Relaxed structures: I4/m Nb5Se4(100) on R-3c RhF3(10-14)

2 cells of Nb5Se4(100) on 2 of RhF3(10-14), with [001] along [20-2-1]; the film is strained by +4.2% and −2.3% in the plane and −0.6% along its normal. The learned potential PET-MAD placed the film on the substrate, for up to three pairs of terminations. DFT then relaxed up to 6 Å on each side of the interface, with the rest of the substrate held and the rest of the film rigid, and the same atoms of each slab alone.

The interface (108 F, 30 Nb, 36 Rh and 24 Se atoms), relaxed in r2SCAN+rVV10:
198
Lattice="0 7.1814 0 -9.6742 0 0 0 0 53.76" pbc="T T F"
F -8.889 2.162 6.9
F -4.052 2.162 6.9
F -5.661 5.749 6.91
F -0.824 5.749 6.91
F -5.69 0.779 8.499
F -0.853 0.779 8.499
Rh -9.668 2.562 8.543
Rh -4.83 2.562 8.543
F -8.835 4.372 8.496
F -3.998 4.372 8.496
Rh -4.855 6.154 8.54
Rh -0.018 6.154 8.54
F -8.031 1.957 9.439
F -3.194 1.957 9.439
F -6.481 5.538 9.443
F -1.644 5.538 9.443
F -5.685 3.077 10.322
F -0.848 3.077 10.322
F -8.825 6.67 10.316
F -3.988 6.67 10.316
F -6.422 0.557 11.226
F -1.585 0.557 11.226
Rh -7.266 2.35 11.235
Rh -2.43 2.35 11.235
F -8.091 4.148 11.222
F -3.254 4.148 11.222
Rh -7.247 5.941 11.234
Rh -2.409 5.941 11.234
F -8.887 1.609 12.1
F -4.05 1.609 12.1
F -5.626 5.204 12.101
F -0.789 5.204 12.101
F -6.464 2.725 13.005
F -1.627 2.725 13.005
F -8.047 6.316 13.005
F -3.21 6.316 13.005
F -5.673 0.201 13.867
F -0.836 0.201 13.867
Rh -4.837 1.996 13.867
Rh 0 1.996 13.867
F -8.838 3.792 13.867
F -4.001 3.792 13.867
Rh -4.837 5.587 13.867
Rh 0 5.587 13.867
F -8.047 1.267 14.728
F -3.21 1.267 14.728
F -6.464 4.858 14.728
F -1.627 4.858 14.728
F -5.629 2.393 15.638
F -0.791 2.393 15.638
F -8.883 5.983 15.638
F -4.046 5.983 15.638
Rh -7.256 1.663 16.5
Rh -2.418 1.663 16.5
F -8.091 3.459 16.5
F -3.254 3.459 16.5
Rh -7.256 5.254 16.5
Rh -2.418 5.254 16.5
F -6.42 7.05 16.5
F -1.583 7.05 16.5
F -8.883 0.934 17.361
F -4.046 0.934 17.361
F -5.629 4.525 17.361
F -0.791 4.525 17.361
F -6.464 2.06 18.271
F -1.627 2.06 18.271
F -8.047 5.651 18.271
F -3.21 5.651 18.271
Rh -4.837 1.331 19.133
Rh 0 1.331 19.133
F -8.838 3.126 19.133
F -4.001 3.126 19.133
Rh -4.837 4.922 19.133
Rh 0 4.922 19.133
F -5.673 6.717 19.133
F -0.836 6.717 19.133
F -8.047 0.602 19.995
F -3.21 0.602 19.995
F -6.464 4.192 19.995
F -1.627 4.192 19.995
F -5.629 1.727 20.904
F -0.791 1.727 20.904
F -8.883 5.318 20.904
F -4.046 5.318 20.904
Rh -7.256 0.998 21.766
Rh -2.418 0.998 21.766
F -8.091 2.793 21.766
F -3.254 2.793 21.766
Rh -7.256 4.589 21.766
Rh -2.418 4.589 21.766
F -6.42 6.384 21.766
F -1.583 6.384 21.766
F -8.883 0.269 22.628
F -4.046 0.269 22.628
F -5.629 3.86 22.628
F -0.791 3.86 22.628
F -6.464 1.395 23.538
F -1.627 1.395 23.538
F -8.047 4.985 23.538
F -3.21 4.985 23.538
Rh -4.837 0.665 24.399
Rh 0 0.665 24.399
F -8.838 2.461 24.399
F -4.001 2.461 24.399
Rh -4.837 4.256 24.399
Rh 0 4.256 24.399
F -5.673 6.052 24.399
F -0.836 6.052 24.399
F -6.464 3.527 25.261
F -1.627 3.527 25.261
F -8.047 7.118 25.261
F -3.21 7.118 25.261
F -0.876 1.055 26.137
F -5.554 1.064 26.193
F -8.888 4.622 26.171
F -4.028 4.653 26.157
Rh -7.222 0.364 27.013
F -3.28 2.088 27.045
Rh -2.454 3.88 27.05
Rh -7.193 3.978 27.027
F -1.633 5.678 26.995
F -6.369 5.766 26.989
Rh -2.457 0.291 27.058
F -8.037 2.179 27.097
F -8.855 6.875 27.757
F -5.636 3.368 27.985
F -0.921 3.095 28.054
F -3.956 6.733 28.206
F -6.543 0.62 28.818
F -1.625 0.683 28.801
F -7.869 4.448 28.753
F -3.239 4.239 28.858
F -0.657 5.413 29.307
F -4.165 1.827 29.505
Rh -9.65 0.039 29.717
Rh -9.606 3.613 29.686
F -8.812 1.819 29.867
Rh -4.793 0.028 29.991
Rh -4.766 3.618 30.046
F -5.545 5.41 30.327
F -8.319 6.74 31.166
Se -2.197 1.866 31.254
F -8.424 3.997 31.256
Se -2.473 5.466 31.301
F -5.7 0.422 31.78
F -5.825 3.189 31.797
Nb -0.583 3.783 32.118
Nb -0.495 7.069 32.059
Nb -3.9 3.483 32.393
Nb -3.812 0.213 32.481
Se -8.863 1.824 33.404
Se -8.882 5.439 33.698
Nb -1.937 1.845 33.945
Nb -1.961 5.44 33.972
Se -4.721 5.431 34.305
Se -4.696 1.859 34.426
Nb -0.141 0.179 35.269
Nb -0.143 3.504 35.255
Nb -3.242 0.015 35.781
Nb -3.239 3.677 35.796
Se -7.346 0.056 36.112
Se -7.35 3.627 36.11
Se -1.424 5.431 36.695
Se -1.521 1.844 36.795
Nb -5.544 1.844 36.947
Nb -5.543 5.432 36.896
Nb -8.674 1.84 37.633
Nb -8.674 5.431 37.633
Se -4.073 0.05 38.288
Se -4.073 3.641 38.288
Nb -6.813 0.046 38.85
Nb -6.813 3.636 38.85
Se -9.549 0.037 39.418
Se -9.549 3.628 39.418
Nb -4.951 1.841 40.071
Nb -4.951 5.432 40.071
Nb -8.035 1.837 40.757
Nb -8.035 5.428 40.757
Se -2.482 1.84 40.944
Se -2.482 5.431 40.944
Se -6.274 0.043 41.6
Se -6.274 3.634 41.6
Nb -0.688 0.045 41.875
Nb -0.688 3.636 41.875
Nb -3.841 0.047 42.483
Nb -3.841 3.638 42.483
Se -8.939 1.838 43.312
Se -8.939 5.429 43.312
Nb -1.975 1.844 43.634
Nb -1.975 5.434 43.634
Se -4.582 1.839 44.363
Se -4.582 5.429 44.363
Nb -0.37 0.045 45.053
Nb -0.37 3.636 45.053
Nb -2.877 0.043 45.548
Nb -2.877 3.634 45.548
Se -1.318 1.839 46.86
Se -1.318 5.43 46.86

The strained slab of I4/m Nb5Se4(100) alone (30 Nb and 24 Se atoms), relaxed in r2SCAN+rVV10:
54
Lattice="0 7.1814 0 -9.6742 0 0 0 0 30.24" pbc="T T F"
Se -2.788 5.439 7.038
Se -2.73 1.848 7.385
Nb -1.145 3.853 8.456
Nb -1.145 7.025 8.457
Nb -3.673 3.837 8.993
Nb -3.673 7.04 8.994
Se -9.133 1.848 9.428
Se -9.027 5.439 9.696
Nb -2.095 1.849 10.173
Nb -2.007 5.439 10.432
Se -4.826 1.849 10.625
Se -4.737 5.439 10.835
Nb -0.18 0.21 11.462
Nb -0.18 3.487 11.463
Nb -3.285 0.202 12.138
Nb -3.284 3.496 12.138
Se -7.431 0.081 12.404
Se -7.431 3.616 12.405
Se -1.472 5.439 13.047
Se -1.463 1.848 13.096
Nb -5.592 1.85 13.246
Nb -5.673 5.441 13.295
Nb -8.713 1.848 13.961
Nb -8.713 5.439 13.961
Se -4.113 0.058 14.616
Se -4.113 3.649 14.616
Nb -6.853 0.054 15.178
Nb -6.853 3.644 15.178
Se -9.589 0.045 15.746
Se -9.589 3.636 15.746
Nb -4.991 1.849 16.399
Nb -4.991 5.44 16.399
Nb -8.075 1.845 17.085
Nb -8.075 5.436 17.085
Se -2.522 1.848 17.272
Se -2.522 5.439 17.272
Se -6.314 0.051 17.927
Se -6.314 3.642 17.927
Nb -0.728 0.053 18.203
Nb -0.728 3.644 18.203
Nb -3.881 0.055 18.81
Nb -3.881 3.646 18.81
Se -8.979 1.847 19.64
Se -8.979 5.437 19.64
Nb -2.015 1.852 19.962
Nb -2.015 5.443 19.962
Se -4.622 1.847 20.691
Se -4.622 5.438 20.691
Nb -0.41 0.053 21.381
Nb -0.41 3.644 21.381
Nb -2.917 0.051 21.876
Nb -2.917 3.642 21.876
Se -1.358 1.847 23.188
Se -1.358 5.438 23.188

The interface (108 F, 30 Nb, 36 Rh and 24 Se atoms), relaxed in r2SCAN+rVV10:
198
Lattice="0 7.1814 0 -9.6742 0 0 0 0 53.76" pbc="T T F"
F -8.98 2.489 6.745
F -4.143 2.489 6.745
F -8.193 6.884 7.459
F -3.356 6.884 7.459
F -5.652 0.888 8.396
F -0.815 0.888 8.396
F -8.821 4.483 8.414
F -3.984 4.483 8.414
Rh -9.645 2.668 8.472
Rh -4.808 2.668 8.472
Rh -9.628 6.296 8.5
Rh -4.791 6.296 8.5
F -8.016 2.009 9.345
F -3.179 2.009 9.345
F -6.452 5.536 9.39
F -1.615 5.536 9.39
F -5.64 3.061 10.291
F -0.803 3.061 10.291
F -8.878 6.673 10.265
F -4.041 6.673 10.265
F -6.428 0.551 11.122
F -1.591 0.551 11.122
Rh -7.255 5.931 11.143
Rh -2.418 5.931 11.143
Rh -7.258 2.352 11.156
Rh -2.421 2.352 11.156
F -8.089 4.142 11.153
F -3.252 4.142 11.153
F -8.883 1.61 12.021
F -4.045 1.61 12.021
F -5.633 5.216 12.02
F -0.796 5.216 12.02
F -6.464 2.725 12.929
F -1.627 2.725 12.929
F -8.047 6.316 12.929
F -3.21 6.316 12.929
F -5.673 0.201 13.79
F -0.836 0.201 13.79
Rh -4.837 1.996 13.79
Rh 0 1.996 13.79
F -8.838 3.792 13.79
F -4.001 3.792 13.79
Rh -4.837 5.587 13.79
Rh 0 5.587 13.79
F -8.047 1.267 14.652
F -3.21 1.267 14.652
F -6.464 4.858 14.652
F -1.627 4.858 14.652
F -5.629 2.393 15.562
F -0.791 2.393 15.562
F -8.883 5.983 15.562
F -4.046 5.983 15.562
Rh -7.256 1.663 16.424
Rh -2.418 1.663 16.424
F -8.091 3.459 16.424
F -3.254 3.459 16.424
Rh -7.256 5.254 16.424
Rh -2.418 5.254 16.424
F -6.42 7.05 16.424
F -1.583 7.05 16.424
F -8.883 0.934 17.285
F -4.046 0.934 17.285
F -5.629 4.525 17.285
F -0.791 4.525 17.285
F -6.464 2.06 18.195
F -1.627 2.06 18.195
F -8.047 5.651 18.195
F -3.21 5.651 18.195
Rh -4.837 1.331 19.057
Rh 0 1.331 19.057
F -8.838 3.126 19.057
F -4.001 3.126 19.057
Rh -4.837 4.922 19.057
Rh 0 4.922 19.057
F -5.673 6.717 19.057
F -0.836 6.717 19.057
F -8.047 0.602 19.918
F -3.21 0.602 19.918
F -6.464 4.192 19.918
F -1.627 4.192 19.918
F -5.629 1.727 20.828
F -0.791 1.727 20.828
F -8.883 5.318 20.828
F -4.046 5.318 20.828
Rh -7.256 0.998 21.69
Rh -2.418 0.998 21.69
F -8.091 2.793 21.69
F -3.254 2.793 21.69
Rh -7.256 4.589 21.69
Rh -2.418 4.589 21.69
F -6.42 6.384 21.69
F -1.583 6.384 21.69
F -8.883 0.269 22.551
F -4.046 0.269 22.551
F -5.629 3.86 22.551
F -0.791 3.86 22.551
F -6.464 1.395 23.461
F -1.627 1.395 23.461
F -8.047 4.985 23.461
F -3.21 4.985 23.461
Rh -4.837 0.665 24.323
Rh 0 0.665 24.323
F -8.838 2.461 24.323
F -4.001 2.461 24.323
Rh -4.837 4.256 24.323
Rh 0 4.256 24.323
F -5.673 6.052 24.323
F -0.836 6.052 24.323
F -6.464 3.527 25.184
F -1.627 3.527 25.184
F -8.047 7.118 25.184
F -3.21 7.118 25.184
F -5.563 1.079 26.109
F -0.875 1.054 26.069
F -8.898 4.617 26.108
F -4 4.67 26.069
Rh -7.236 0.388 26.932
Rh -7.205 3.996 26.922
F -6.378 5.787 26.923
Rh -2.455 0.273 26.997
F -3.271 2.074 26.984
F -8.055 2.199 27.003
Rh -2.454 3.87 27.002
F -1.626 5.663 26.95
F -5.514 3.38 27.701
F -8.85 6.875 27.711
F -0.963 3.063 28.051
F -3.991 6.733 28.101
F -6.524 0.749 28.707
F -7.86 4.385 28.684
F -1.636 0.617 28.768
F -3.258 4.178 28.811
F -0.654 5.355 29.273
F -4.202 1.829 29.541
Rh -5.12 3.595 29.61
Rh -9.608 3.557 29.68
Rh -9.645 7.161 29.677
F -8.812 1.761 29.836
Rh -4.824 0.003 29.9
F -5.762 5.436 29.979
F -8.273 6.661 31.083
F -8.353 3.917 31.2
Se -2.176 1.772 31.285
Se -2.435 5.388 31.318
F -5.173 3.521 31.649
F -5.618 0.388 31.771
Nb -0.421 6.948 32.032
Nb -0.514 3.723 32.13
Nb -3.738 0.104 32.464
Nb -3.522 3.484 32.817
Se -8.744 1.732 33.371
Se -8.746 5.349 33.699
Nb -1.787 1.71 33.981
Nb -1.814 5.38 34.014
Se -4.581 5.379 34.445
Se -4.592 1.742 34.492
Nb -9.65 0.115 35.28
Nb -9.654 3.385 35.276
Nb -3.072 3.531 35.84
Nb -3.087 7.157 35.858
Se -7.207 3.53 36.164
Se -7.214 7.152 36.175
Se -1.267 5.33 36.713
Se -1.341 1.755 36.858
Nb -5.393 1.754 36.997
Nb -5.417 5.348 36.977
Nb -8.526 1.75 37.695
Nb -8.526 5.341 37.695
Se -3.926 3.551 38.35
Se -3.926 7.142 38.35
Nb -6.665 3.546 38.912
Nb -6.665 7.137 38.912
Se -9.402 3.538 39.48
Se -9.402 7.129 39.48
Nb -4.803 1.751 40.134
Nb -4.803 5.342 40.134
Nb -7.888 1.747 40.819
Nb -7.888 5.338 40.819
Se -2.335 1.75 41.007
Se -2.335 5.341 41.007
Se -6.126 3.544 41.662
Se -6.126 7.134 41.662
Nb -0.54 3.546 41.937
Nb -0.54 7.136 41.937
Nb -3.693 3.548 42.545
Nb -3.693 7.139 42.545
Se -8.792 1.748 43.374
Se -8.792 5.339 43.374
Nb -1.828 1.754 43.696
Nb -1.828 5.344 43.696
Se -4.435 1.749 44.425
Se -4.435 5.34 44.425
Nb -0.223 3.546 45.115
Nb -0.223 7.137 45.115
Nb -2.729 3.544 45.611
Nb -2.729 7.134 45.611
Se -1.171 1.749 46.923
Se -1.171 5.34 46.923

The interface (108 F, 30 Nb, 36 Rh and 24 Se atoms), relaxed in r2SCAN+rVV10:
198
Lattice="0 7.1814 0 -9.6742 0 0 0 0 53.76" pbc="T T F"
F -6.217 3.339 7.097
F -1.38 3.339 7.097
F -8.301 6.931 7.098
F -3.464 6.931 7.098
F -5.679 0.888 8.097
F -0.842 0.888 8.097
F -8.834 4.48 8.105
F -3.997 4.48 8.105
Rh -4.848 2.695 8.204
Rh -0.011 2.695 8.204
Rh -9.669 6.284 8.204
Rh -4.832 6.284 8.204
F -8.051 1.928 9.113
F -3.214 1.928 9.113
F -6.466 5.518 9.112
F -1.629 5.518 9.112
F -5.624 3.053 9.967
F -0.787 3.053 9.967
F -8.892 6.637 9.968
F -4.055 6.637 9.968
F -6.425 0.527 10.845
F -1.588 0.527 10.845
F -8.089 4.117 10.846
F -3.252 4.117 10.846
Rh -7.249 2.324 10.857
Rh -2.412 2.324 10.857
Rh -7.265 5.914 10.856
Rh -2.427 5.914 10.856
F -8.873 1.615 11.737
F -4.036 1.615 11.737
F -5.639 5.208 11.737
F -0.802 5.208 11.737
F -6.464 2.725 12.644
F -1.627 2.725 12.644
F -8.047 6.316 12.644
F -3.21 6.316 12.644
F -5.673 0.201 13.506
F -0.836 0.201 13.506
Rh -4.837 1.996 13.506
Rh 0 1.996 13.506
F -8.838 3.792 13.506
F -4.001 3.792 13.506
Rh -4.837 5.587 13.506
Rh 0 5.587 13.506
F -8.047 1.267 14.367
F -3.21 1.267 14.367
F -6.464 4.858 14.367
F -1.627 4.858 14.367
F -5.629 2.393 15.277
F -0.791 2.393 15.277
F -8.883 5.983 15.277
F -4.046 5.983 15.277
Rh -7.256 1.663 16.139
Rh -2.418 1.663 16.139
F -8.091 3.459 16.139
F -3.254 3.459 16.139
Rh -7.256 5.254 16.139
Rh -2.418 5.254 16.139
F -6.42 7.05 16.139
F -1.583 7.05 16.139
F -8.883 0.934 17.001
F -4.046 0.934 17.001
F -5.629 4.525 17.001
F -0.791 4.525 17.001
F -6.464 2.06 17.91
F -1.627 2.06 17.91
F -8.047 5.651 17.91
F -3.21 5.651 17.91
Rh -4.837 1.331 18.772
Rh 0 1.331 18.772
F -8.838 3.126 18.772
F -4.001 3.126 18.772
Rh -4.837 4.922 18.772
Rh 0 4.922 18.772
F -5.673 6.717 18.772
F -0.836 6.717 18.772
F -8.047 0.602 19.634
F -3.21 0.602 19.634
F -6.464 4.192 19.634
F -1.627 4.192 19.634
F -5.629 1.727 20.544
F -0.791 1.727 20.544
F -8.883 5.318 20.544
F -4.046 5.318 20.544
Rh -7.256 0.998 21.405
Rh -2.418 0.998 21.405
F -8.091 2.793 21.405
F -3.254 2.793 21.405
Rh -7.256 4.589 21.405
Rh -2.418 4.589 21.405
F -6.42 6.384 21.405
F -1.583 6.384 21.405
F -8.883 0.269 22.267
F -4.046 0.269 22.267
F -5.629 3.86 22.267
F -0.791 3.86 22.267
F -6.464 1.395 23.177
F -1.627 1.395 23.177
F -8.047 4.985 23.177
F -3.21 4.985 23.177
Rh -4.837 0.665 24.038
Rh 0 0.665 24.038
F -8.838 2.461 24.038
F -4.001 2.461 24.038
Rh -4.837 4.256 24.038
Rh 0 4.256 24.038
F -5.673 6.052 24.038
F -0.836 6.052 24.038
F -6.464 3.527 24.9
F -1.627 3.527 24.9
F -8.047 7.118 24.9
F -3.21 7.118 24.9
F -5.668 1.075 25.778
F -0.729 1.071 25.819
F -8.921 4.603 25.829
F -3.992 4.642 25.79
Rh -2.356 0.338 26.644
F -6.47 5.696 26.606
Rh -7.287 0.321 26.668
F -8.127 2.1 26.707
F -3.2 2.135 26.745
Rh -7.291 3.886 26.705
Rh -2.364 3.939 26.681
F -1.523 5.727 26.661
F -3.972 6.832 27.463
F -5.641 3.298 27.581
F -0.788 3.242 27.676
F -8.786 6.723 27.681
F -1.56 0.656 28.421
F -6.456 0.918 28.356
F -3.08 4.382 28.425
F -8.111 4.056 28.601
F -5.654 5.703 28.971
Rh -4.805 0.257 29.211
Rh -4.811 3.993 29.437
F -8.947 1.574 29.526
F -3.984 2.118 29.601
Rh -0.136 3.361 29.566
Rh -0.129 6.968 29.558
F -0.955 5.17 29.699
F -3.202 6.637 30.196
F -1.927 2.869 30.76
Se -6.13 0.775 31.103
Se -6.357 4.214 31.153
F -8.847 6.338 31.311
F -9.073 3.11 31.549
Nb -3.777 2.96 31.587
Nb -4.212 5.822 31.795
Nb -7.206 6.215 32.544
Nb -7.38 2.433 32.565
Se -2.737 0.734 32.98
Se -2.546 4.41 33.261
Nb -5.377 0.746 33.682
Nb -5.38 4.213 33.713
Se -8.251 0.71 34.325
Se -8.194 4.344 34.287
Nb -3.54 2.402 34.911
Nb -3.594 6.243 34.926
Nb -6.645 2.511 35.567
Nb -6.616 6.11 35.582
Se -1.142 2.523 35.876
Se -1.165 6.13 35.882
Se -4.835 4.317 36.427
Se -4.899 0.742 36.521
Nb -9.063 4.322 36.745
Nb -9.05 0.716 36.763
Nb -2.443 0.732 37.429
Nb -2.443 4.323 37.429
Se -7.517 2.522 38.084
Se -7.517 6.113 38.084
Nb -0.583 2.527 38.646
Nb -0.583 6.118 38.646
Se -3.319 2.536 39.214
Se -3.319 6.126 39.214
Nb -8.395 0.731 39.867
Nb -8.395 4.322 39.867
Nb -1.805 0.736 40.553
Nb -1.805 4.326 40.553
Se -5.927 0.732 40.74
Se -5.927 4.323 40.74
Se -0.044 2.53 41.396
Se -0.044 6.121 41.396
Nb -4.132 2.528 41.671
Nb -4.132 6.118 41.671
Nb -7.285 2.526 42.279
Nb -7.285 6.116 42.279
Se -2.709 0.734 43.108
Se -2.709 4.325 43.108
Nb -5.419 0.729 43.43
Nb -5.419 4.32 43.43
Se -8.026 0.734 44.159
Se -8.026 4.325 44.159
Nb -3.814 2.527 44.849
Nb -3.814 6.118 44.849
Nb -6.321 2.53 45.344
Nb -6.321 6.121 45.344
Se -4.762 0.734 46.656
Se -4.762 4.324 46.656
